Relaxed surfaces of IrLaRb3O6 (P63/mmc)

Miller indices refer to the conventional cell with roughly a = 6.4 Å, c = 12.1 Å. A slab's termination, or an adsorbate's site, needn't be the most stable one. Unless it was free, the lattice is the bulk crystal's, which may come from another functional.

A (10-10) slab (4 Ir, 4 La, 24 O and 12 Rb atoms), relaxed in r2SCAN:
44
Lattice="6.4338 0 0 0 12.0815 0 0 0 25.1865" pbc="T T F"
Rb 0 9.061 7.931
O 3.217 1.084 8.206
O 3.217 4.957 8.205
Rb 0 0.686 8.338
Rb 0 5.356 8.337
O 1.836 7.268 9.081
O 4.597 7.268 9.081
O 1.836 10.855 9.081
O 4.597 10.855 9.081
La 3.217 3.021 9.604
Ir 3.217 6.05 9.776
La 3.217 9.061 9.836
Ir 3.217 12.073 9.777
O 1.874 1.231 10.511
O 4.56 1.231 10.511
O 1.874 4.81 10.511
O 4.56 4.81 10.511
O 3.217 7.2 11.367
O 3.217 10.923 11.367
Rb 0 3.021 11.671
Rb 0 6.713 11.744
Rb 0 11.41 11.744
Rb 3.217 0.672 13.442
Rb 3.217 5.369 13.442
Rb 3.217 9.061 13.515
O 0 1.159 13.819
O 0 4.882 13.819
O 1.343 7.272 14.675
O 5.09 7.272 14.675
O 1.343 10.851 14.676
O 5.09 10.851 14.676
Ir 0 0.009 15.41
La 0 3.02 15.35
Ir 0 6.032 15.41
La 0 9.061 15.582
O 1.38 1.227 16.106
O 5.053 1.227 16.106
O 1.381 4.814 16.105
O 5.053 4.814 16.105
Rb 3.217 6.726 16.849
Rb 3.217 11.397 16.849
O 0 7.125 16.981
O 0 10.998 16.981
Rb 3.217 3.021 17.255

A (11-24) slab (12 Ir, 12 La, 72 O and 36 Rb atoms), relaxed in r2SCAN with the first 48 atoms held:
132
Lattice="11.1438 0 0 0 17.6505 0 0 0 28.649" pbc="T T F"
O 7.121 2.05 11.891
O 4.023 10.876 11.891
O 1.549 6.897 12.354
O 9.594 15.723 12.354
O 4.797 1.072 12.81
Rb 7.429 7.278 12.759
O 6.347 9.898 12.81
Rb 3.715 16.103 12.759
O 10.369 0.683 13.175
La 5.572 3.301 13.224
Rb 9.286 3.301 13.224
Ir 0 7.714 13.224
O 0.775 9.509 13.175
Rb 1.857 12.127 13.224
La 5.572 12.127 13.224
Ir 0 16.539 13.224
O 10.369 5.919 13.272
O 0.775 14.745 13.272
O 4.797 5.53 13.637
O 6.347 14.356 13.637
Rb 3.715 8.15 13.688
Rb 7.429 16.975 13.688
O 9.594 8.53 14.093
O 1.549 17.356 14.093
O 7.121 4.552 14.556
O 4.023 13.377 14.556
Rb 1.857 4.933 14.961
O 0.775 7.552 15.012
Rb 9.286 13.758 14.961
O 10.369 16.378 15.012
La 0 0.956 15.425
Rb 3.715 0.956 15.425
Ir 5.572 5.369 15.425
O 6.347 7.163 15.377
La 0 9.781 15.425
Rb 7.429 9.781 15.425
Ir 5.572 14.194 15.425
O 4.797 15.989 15.377
O 4.797 3.574 15.474
O 6.347 12.399 15.474
O 10.369 3.185 15.839
O 0.775 12.01 15.839
Rb 9.286 5.805 15.89
Rb 1.857 14.63 15.89
O 4.023 6.185 16.295
O 7.121 15.01 16.295
O 1.549 2.207 16.758
O 9.594 11.032 16.758
O 1.553 2.44 8.137
O 9.591 11.265 8.137
Rb 4.055 3.475 8.444
Rb 7.089 12.301 8.444
O 10.147 2.071 8.534
O 0.997 10.896 8.534
Rb 9.997 8.702 8.679
Rb 1.148 17.526 8.679
O 10.35 4.897 8.815
O 0.795 13.723 8.815
O 5.779 5.915 8.932
La 5.763 7.953 8.858
O 5.366 14.74 8.932
La 5.381 16.779 8.858
Ir 0.264 3.329 9.057
Ir 10.88 12.155 9.057
O 6.237 1.458 9.234
Rb 7.764 3.743 9.221
O 4.906 10.283 9.234
Rb 3.38 12.569 9.22
O 1.667 4.518 9.815
O 9.478 13.344 9.814
O 3.95 0.385 10.169
O 7.194 9.21 10.169
Rb 9.132 0.609 10.688
Rb 2.012 9.435 10.688
O 10.716 3.285 10.874
O 0.428 12.11 10.874
Ir 5.538 1.255 11.003
O 4.725 3.013 11.027
La 0.023 5.662 10.997
O 4.809 8.291 10.974
Ir 5.606 10.08 11.003
O 6.419 11.838 11.027
La 11.121 14.488 10.996
O 6.334 17.116 10.974
Rb 3.823 5.709 11.059
Rb 7.321 14.534 11.059
O 10.408 7.916 11.404
O 0.736 16.742 11.404
Rb 2 1.64 11.738
Rb 9.144 10.465 11.738
Rb 7.571 2.618 16.911
Rb 3.572 11.443 16.911
O 6.308 5.166 17.245
O 4.836 13.991 17.245
O 10.297 1.244 17.622
Ir 11.11 3.002 17.646
Rb 1.749 7.374 17.59
O 0.847 10.069 17.622
Ir 0.034 11.828 17.646
Rb 9.395 16.199 17.59
O 0.763 4.792 17.675
La 5.549 7.42 17.653
O 10.381 13.617 17.675
La 5.595 16.246 17.652
O 5.144 0.973 17.775
O 5.999 9.798 17.775
Rb 3.56 3.648 17.961
Rb 7.584 12.473 17.961
O 9.522 3.873 18.48
O 1.622 12.698 18.48
O 3.906 8.564 18.835
O 7.238 17.39 18.834
Rb 2.192 0.514 19.428
O 0.666 2.8 19.415
Rb 8.952 9.339 19.429
O 10.478 11.625 19.415
Ir 5.836 0.928 19.592
Ir 5.308 9.753 19.592
O 10.938 7.168 19.717
O 0.207 15.993 19.717
La 10.953 5.129 19.791
O 6.367 8.185 19.834
La 0.191 13.955 19.791
O 4.778 17.011 19.834
Rb 6.72 4.381 19.97
Rb 4.425 13.206 19.97
O 4.575 2.186 20.115
O 6.569 11.011 20.115
Rb 9.627 0.782 20.205
Rb 1.517 9.607 20.205
O 7.125 1.817 20.512
O 4.02 10.642 20.511

A (10-12) slab (8 Ir, 8 La, 48 O and 24 Rb atoms, net moment 2 μB), relaxed in r2SCAN with the first 42 atoms held:
88
Lattice="6.4338 0 0 0 16.4361 0 0 0 32.2826" pbc="T T F"
Rb 3.217 8.347 12.464
O 0 7.729 12.615
La 0 5.335 12.715
La 3.217 13.553 12.715
O 3.217 11.16 12.816
Rb 0 10.542 12.966
O 1.342 3.467 13.385
O 5.092 3.467 13.385
Rb 3.217 1.388 13.83
Rb 0 14.813 14.081
O 0 1.188 14.433
O 1.875 12.735 14.524
O 4.559 12.735 14.524
Ir 0 3.115 14.763
Ir 3.217 11.333 14.763
O 1.875 9.931 15.002
O 4.559 9.931 15.002
O 0 5.042 15.093
Rb 0 7.854 15.446
Rb 3.217 4.843 15.697
O 1.342 2.764 16.141
O 5.092 2.764 16.141
Rb 0 12.124 16.56
O 3.217 11.507 16.711
La 0 0.895 16.811
La 3.217 9.113 16.811
O 0 14.937 16.911
Rb 3.217 14.32 17.062
O 1.875 7.245 17.481
O 4.559 7.245 17.481
Rb 0 5.166 17.925
Rb 3.217 2.154 18.176
O 3.217 4.966 18.529
O 1.342 0.077 18.619
O 5.092 0.077 18.619
Ir 3.217 6.893 18.859
Ir 0 15.111 18.859
O 1.342 13.709 19.098
O 5.092 13.709 19.098
O 3.217 8.82 19.189
Rb 3.217 11.632 19.541
Rb 0 8.62 19.792
La 3.176 1.473 8.6
O 2.818 3.548 8.603
La 6.336 9.718 8.596
O 0.069 7.265 8.721
Rb 0.21 4.59 8.757
O 0.609 11.567 8.839
Rb 3.225 6.786 9.034
O 1.974 16.08 9.254
O 4.677 16.342 9.499
Rb 0.041 14.218 9.685
Rb 3.079 11.179 9.997
O 1.324 8.921 10.337
O 5.052 8.89 10.339
O 3.46 13.906 10.367
Ir 0.015 7.525 10.653
Ir 3.249 15.8 10.705
O 1.376 6.145 10.941
O 5.129 6.097 10.875
O 3.041 1.301 10.965
Rb 3.207 3.983 11.374
Rb 0.035 1.047 11.584
O 1.817 15.323 11.974
O 4.454 15.557 12.228
O 1.874 6.566 20.25
O 4.551 6.577 20.268
Rb 3.219 15.77 20.6
O 3.211 2.201 20.792
O 0.008 15.294 20.824
La 3.215 4.697 20.92
La 6.42 12.925 20.952
Rb 6.415 1.749 21.156
O 1.147 10.935 21.485
O 4.856 11.238 21.649
Rb 3.165 8.74 21.904
O 1.866 3.69 22.537
O 4.52 3.675 22.572
Ir 3.184 2.219 22.663
Rb 0.003 5.665 22.833
O 0.581 8.915 22.94
Ir 6.187 10.495 22.892
O 4.488 0.985 23.072
O 1.87 1.036 23.151
O 6.395 12.415 23.326
Rb 2.914 11.898 23.687
Rb 6.394 15.72 23.753
O 4.926 10.141 24.117

A (11-22) slab (8 Ir, 8 La, 48 O and 24 Rb atoms), relaxed in r2SCAN with the first 32 atoms held:
88
Lattice="11.1438 0 0 0 13.6878 0 0 0 26.7867" pbc="T T F"
Ir 5.572 3.82 11.413
Ir 0 10.664 11.413
Rb 9.286 4.382 11.712
Rb 7.429 11.226 11.712
O 4.797 2.136 12.036
O 4.023 4.873 11.974
O 0.775 8.98 12.036
O 1.549 11.717 11.974
O 10.369 1.885 12.507
O 6.347 8.729 12.507
Rb 1.857 6.486 12.833
La 5.572 6.486 12.833
La 0 13.33 12.833
Rb 3.715 13.33 12.833
O 6.347 4.242 13.158
O 10.369 11.086 13.158
O 0.775 3.991 13.629
O 4.797 10.835 13.629
O 1.549 1.255 13.692
O 4.023 8.099 13.692
Rb 7.429 1.746 13.953
Rb 9.286 8.59 13.953
Ir 0 2.308 14.252
Ir 5.572 9.152 14.252
Rb 3.715 2.87 14.552
Rb 1.857 9.714 14.552
O 9.594 3.361 14.813
O 7.121 10.204 14.813
O 10.369 0.624 14.876
O 6.347 7.468 14.876
O 4.797 0.373 15.347
O 0.775 7.217 15.347
O 0.764 6.55 8.094
O 4.808 13.394 8.094
Rb 7.363 4.671 8.459
Rb 9.352 11.515 8.459
O 9.821 3.762 8.716
O 1.274 3.891 8.687
O 6.895 10.606 8.716
O 4.298 10.734 8.687
Ir 11.045 5.091 8.953
Rb 3.343 5.596 9.002
Ir 5.671 11.935 8.953
Rb 2.229 12.44 9.002
O 9.549 6.387 9.362
O 7.167 13.231 9.362
O 4.835 3.443 9.66
O 0.737 10.287 9.66
La 5.558 1.173 9.866
Rb 9.36 1.29 9.878
La 0.014 8.016 9.866
Rb 7.356 8.134 9.878
O 0.695 5.765 10.574
O 4.877 12.609 10.574
O 7.116 2.77 10.81
O 6.33 5.54 10.792
O 9.6 9.613 10.81
O 10.386 12.384 10.792
Rb 1.98 3.08 11.288
Rb 3.592 9.924 11.288
La 11.108 4.996 15.623
La 5.607 11.84 15.623
Rb 7.306 4.958 15.664
Rb 9.41 11.802 15.664
O 0.765 2.722 16.012
O 4.807 9.566 16.012
O 9.516 6.579 16.339
O 7.2 13.423 16.339
O 6.465 2.489 16.519
O 10.25 9.333 16.519
Rb 2.113 0.286 16.605
Rb 3.459 7.13 16.605
Ir 5.69 0.735 17.104
Ir 11.026 7.579 17.104
Rb 9.143 1.516 17.162
Rb 7.573 8.36 17.162
O 0.695 5.924 17.665
O 4.877 12.768 17.665
O 4.189 1.832 17.784
O 1.383 8.676 17.784
O 4.68 5.011 17.911
O 0.892 11.855 17.911
Rb 2.154 3.762 18.337
Rb 3.418 10.606 18.337
La 5.717 3.365 18.528
La 10.998 10.208 18.528
O 6.617 1.047 18.708
O 10.099 7.891 18.708

A (10-11) slab (12 Ir, 12 La, 72 O and 36 Rb atoms, net moment 0.2 μB), relaxed in r2SCAN with the first 58 atoms held:
132
Lattice="12.8677 0 0 3.2169 13.3044 0 0 0 31.0791" pbc="T T F"
Rb 6.434 7.281 12.321
Rb 12.868 7.281 12.321
Rb 3.217 4.339 13.01
Rb 9.651 4.339 13.01
O 1.342 2.226 13.227
O 5.092 2.226 13.227
O 7.776 2.226 13.227
O 11.526 2.226 13.227
Ir 6.434 0.818 13.431
Ir 12.868 0.818 13.431
O 4.559 12.715 13.635
O 8.309 12.715 13.635
O 10.992 12.715 13.635
O 14.743 12.715 13.635
Rb 6.434 10.602 13.853
Rb 12.868 10.602 13.853
Rb 3.217 7.66 14.541
Rb 9.651 7.66 14.541
La 6.434 3.561 14.696
La 12.868 3.561 14.696
O 1.342 5.545 14.758
O 5.092 5.545 14.758
O 7.776 5.545 14.758
O 11.526 5.545 14.758
O 6.434 8.036 15.054
O 12.868 8.036 15.054
O 6.434 1.253 15.338
O 12.868 1.253 15.338
Rb 3.217 0.619 15.385
Rb 9.651 0.619 15.385
Ir 6.434 6.304 15.961
Ir 12.868 6.304 15.961
Rb 3.217 11.989 16.538
Rb 9.651 11.989 16.538
O 6.434 11.355 16.585
O 12.868 11.355 16.585
O 6.434 4.572 16.868
O 12.868 4.572 16.868
O 5.092 7.063 17.164
O 7.776 7.063 17.164
O 11.526 7.063 17.164
O 14.209 7.063 17.164
La 6.434 9.047 17.226
La 12.868 9.047 17.226
Rb 3.217 4.948 17.381
Rb 9.651 4.948 17.381
Rb 6.434 2.006 18.069
Rb 12.868 2.006 18.069
O 5.092 13.197 18.287
O 7.776 13.197 18.287
O 11.526 13.197 18.287
O 14.209 13.197 18.287
Ir 6.434 11.789 18.491
Ir 12.868 11.789 18.491
O 5.092 10.382 18.695
O 7.776 10.382 18.695
O 11.526 10.382 18.695
O 14.209 10.382 18.695
O 3.849 3.894 7.504
O 8.589 3.984 7.829
Rb 12.917 6.219 7.936
O 11.135 1.968 8.303
Rb 9.717 13.159 8.613
O 10.992 4.598 8.666
Rb 3.203 13.203 8.661
Ir 9.74 2.966 8.754
O 4.48 1.627 8.938
Ir 3.22 3.005 8.898
O 8.601 1.489 8.985
O 1.869 1.841 8.976
O 1.854 4.522 9.074
La 9.446 5.973 9.463
La 3.442 6.058 9.455
O 8.286 8.028 9.617
O 4.574 8.128 9.557
O 1.902 7.826 9.664
O 10.964 7.78 9.669
Rb 6.487 9.961 9.675
Rb 12.848 9.792 9.765
O 3.053 10.471 9.949
O 9.771 10.409 9.965
O 3.95 3.759 10.417
Rb 6.592 2.848 10.494
Rb 12.757 3.122 10.503
O 9.483 3.523 10.492
Ir 9.64 8.649 10.825
Ir 3.238 8.714 10.797
O 6.434 0.361 11.527
O 12.849 0.405 11.511
O 3.423 6.942 11.644
Rb 3.267 0.834 11.653
Rb 9.616 0.825 11.669
O 9.505 6.885 11.685
O 4.599 9.513 11.974
O 8.294 9.451 12.025
O 10.992 9.346 12.084
O 14.767 9.364 12.088
La 3.19 11.406 12.126
La 9.676 11.372 12.136
Rb 3.213 8.229 18.896
Rb 9.663 8.192 18.994
Rb 6.437 5.377 19.541
Rb 12.871 5.383 19.568
La 9.655 1.256 19.711
O 4.47 3.263 19.685
O 10.862 3.317 19.673
La 3.228 1.2 19.86
O 1.805 3.132 19.912
O 8.183 3.098 20.042
O 3.027 5.765 20.117
Rb 3.196 11.735 20.138
Rb 9.651 11.716 20.15
O 9.376 5.724 20.281
O 6.43 12.19 20.422
O 12.875 12.25 20.508
Ir 3.202 4.016 20.987
Ir 9.643 3.935 21.085
Rb 12.838 9.548 21.105
Rb 6.1 9.689 21.222
O 3.467 8.684 21.699
O 10.342 8.521 21.769
O 9.936 2.131 21.923
O 3.391 2.361 21.945
O 11.142 4.822 22.041
O 4.644 4.933 21.993
Rb 6.324 2.915 22.205
Rb 12.906 2.866 22.183
O 1.919 4.752 22.243
La 3.238 6.692 22.317
La 9.812 6.608 22.404
O 8.479 4.53 22.465
Rb 12.936 13.15 23.036
